Relaxed structures: Au(111) on LiNbO3(11−20) (lithium niobate structure)

The metal film is strained to fit the substrate, and the learned potential PET-MAD placed it. DFT then relaxed the substrate's upper half and the film's two nearest planes, with the rest of the film rigid.

The substrate's slab alone (16 Li, 16 Nb and 48 O atoms), relaxed in r2SCAN+rVV10:
80
Lattice="-7.495 0 0 -1.0302 -10.9092 0 0 0 30.1675" pbc="T T F"
O -5.663 -9.493 5.5
O -5.148 -4.038 5.5
O -2.151 -5.815 5.59
O -1.636 -0.36 5.59
O -7.847 -7.827 5.725
O -7.332 -2.372 5.725
Li -4.532 -10.804 6.216
Li -8.387 -10.443 6.167
Li -4.017 -5.349 6.216
Li -7.872 -4.988 6.167
Nb -6.047 -8.039 6.416
Nb -5.532 -2.584 6.416
O -4.104 -7.449 6.51
Nb -2.118 -7.36 6.498
O -3.589 -1.994 6.51
Nb -1.603 -1.905 6.498
O -6.34 -5.956 7.259
O -5.825 -0.501 7.259
O -1.911 -9.328 7.388
O -1.396 -3.874 7.388
O -6.449 -8.677 8.112
O -1.617 -6.659 8.132
O -5.934 -3.222 8.112
O -1.102 -1.205 8.132
O -4.396 -10.332 8.302
O -3.88 -4.878 8.302
Nb -6.409 -10.655 8.887
Nb -2.607 -10.237 8.903
Nb -5.894 -5.2 8.887
Nb -2.092 -4.782 8.903
Li -8.176 -8.136 9.07
Li -7.661 -2.682 9.07
Li -4.627 -8.245 9.195
Li -4.112 -2.791 9.195
O -8.117 -10.308 9.646
O -7.602 -4.854 9.646
O -2.762 -8.636 9.889
O -2.247 -3.182 9.889
O -5.348 -6.616 9.973
O -4.833 -1.161 9.973
O -5.629 -9.364 10.588
O -2.543 -5.906 10.607
O -5.114 -3.909 10.588
O -2.028 -0.452 10.607
O -7.833 -7.563 10.934
O -7.318 -2.108 10.934
Li -4.381 -5.53 11.334
Li -3.866 -0.075 11.334
Li -8.397 -10.852 11.469
Li -7.882 -5.397 11.469
Nb -2.34 -7.497 11.612
Nb -1.825 -2.042 11.612
Nb -6.125 -7.933 11.676
Nb -5.61 -2.478 11.676
O -4.129 -7.608 12.232
O -3.614 -2.153 12.232
O -1.87 -9.375 12.389
O -6.162 -5.942 12.44
O -1.355 -3.921 12.389
O -5.646 -0.487 12.44
O -1.671 -6.573 13.12
O -1.156 -1.119 13.12
O -6.595 -8.671 13.311
O -6.08 -3.216 13.311
O -4.343 -10.14 14.044
Nb -2.364 -10.064 14.03
O -3.828 -4.686 14.044
Nb -1.849 -4.609 14.03
Nb -6.292 -10.746 14.135
Nb -5.777 -5.292 14.135
Li -4.236 -8.049 14.345
Li -3.721 -2.595 14.345
Li -8.124 -7.625 14.378
Li -7.609 -2.171 14.378
O -8.113 -10.611 14.804
O -7.598 -5.156 14.804
O -2.354 -8.518 14.941
O -1.839 -3.063 14.941
O -5.357 -6.733 15.057
O -4.842 -1.278 15.057

The strained film alone (44 Au atoms), relaxed in r2SCAN+rVV10:
44
Lattice="-7.495 0 0 -1.0302 -10.9092 0 0 0 30.1675" pbc="T T F"
Au -1.108 -10.181 17.2
Au -3.739 -9.189 17.2
Au -6.371 -8.197 17.2
Au -1.508 -7.206 17.2
Au -4.14 -6.214 17.2
Au -6.771 -5.222 17.2
Au -1.908 -4.23 17.2
Au -4.54 -3.239 17.2
Au -7.172 -2.247 17.2
Au -2.309 -1.255 17.2
Au -4.94 -0.263 17.2
Au -2.759 -10.572 19.545
Au -5.391 -9.58 19.545
Au -8.022 -8.588 19.545
Au -3.159 -7.596 19.545
Au -5.791 -6.605 19.545
Au -0.928 -5.613 19.545
Au -3.56 -4.621 19.545
Au -6.191 -3.629 19.545
Au -1.328 -2.638 19.545
Au -3.96 -1.646 19.545
Au -6.592 -0.654 19.545
Au -7.036 -9.957 21.853
Au -2.173 -8.966 21.853
Au -4.804 -7.974 21.853
Au -7.436 -6.982 21.853
Au -2.573 -5.99 21.853
Au -5.205 -4.999 21.853
Au -7.837 -4.007 21.853
Au -2.973 -3.015 21.853
Au -5.605 -2.023 21.853
Au -0.742 -1.032 21.853
Au -3.374 -0.04 21.853
Au -1.162 -10.288 24.221
Au -3.794 -9.296 24.221
Au -6.425 -8.305 24.221
Au -1.562 -7.313 24.221
Au -4.194 -6.321 24.221
Au -6.826 -5.329 24.221
Au -1.963 -4.338 24.221
Au -4.594 -3.346 24.221
Au -7.226 -2.354 24.221
Au -2.363 -1.362 24.221
Au -4.995 -0.371 24.221
